Relaxed structures: V6RhGa

In V6RhGa, every Ga atom was replaced by Si or Co. Each began in the structure of V6RhGa, and the atoms and the lattice relaxed within its symmetry.

V6RhGa (Pm-3), relaxed in vdW-DF3-opt1 (Quantum ESPRESSO):
{"group": "Pm-3", "cell": {"a": 4.723}, "sites": [["Ga", "1b", 0.5, 0.5, 0.5], ["Rh", "1a", 0, 0, 0], ["V", "6f", 0, 0.5, 0.2471]]}

V6RhGa (Pm-3), relaxed in LDA (GPAW):
{"group": "Pm-3", "cell": {"a": 4.679}, "sites": [["Ga", "1b", 0.5, 0.5, 0.5], ["Rh", "1a", 0, 0, 0], ["V", "6f", 0, 0.5, 0.2467]]}

V6RhGa (Pm-3), relaxed in rSCAN (VASP):
{"group": "Pm-3", "cell": {"a": 4.744}, "sites": [["Ga", "1b", 0.5, 0.5, 0.5], ["Rh", "1a", 0, 0, 0], ["V", "6f", 0, 0.5, 0.2472]]}

V6RhGa (Pm-3), relaxed in HISS (our DFT code):
{"group": "Pm-3", "cell": {"a": 4.706}, "sites": [["Ga", "1b", 0.5, 0.5, 0.5], ["Rh", "1a", 0, 0, 0], ["V", "6f", 0, 0.5, 0.2455]]}

V6RhSi (Pm-3), relaxed in vdW-DF3-opt1 (Quantum ESPRESSO):
{"group": "Pm-3", "cell": {"a": 4.694}, "sites": [["Rh", "1a", 0, 0, 0], ["Si", "1b", 0.5, 0.5, 0.5], ["V", "6f", 0, 0.5, 0.2523]]}

V6RhSi (Pm-3), relaxed in LDA (GPAW):
{"group": "Pm-3", "cell": {"a": 4.648}, "sites": [["Rh", "1a", 0, 0, 0], ["Si", "1b", 0.5, 0.5, 0.5], ["V", "6f", 0, 0.5, 0.2524]]}

V6RhSi (Pm-3), relaxed in rSCAN (VASP):
{"group": "Pm-3", "cell": {"a": 4.711}, "sites": [["Rh", "1a", 0, 0, 0], ["Si", "1b", 0.5, 0.5, 0.5], ["V", "6f", 0, 0.5, 0.2511]]}
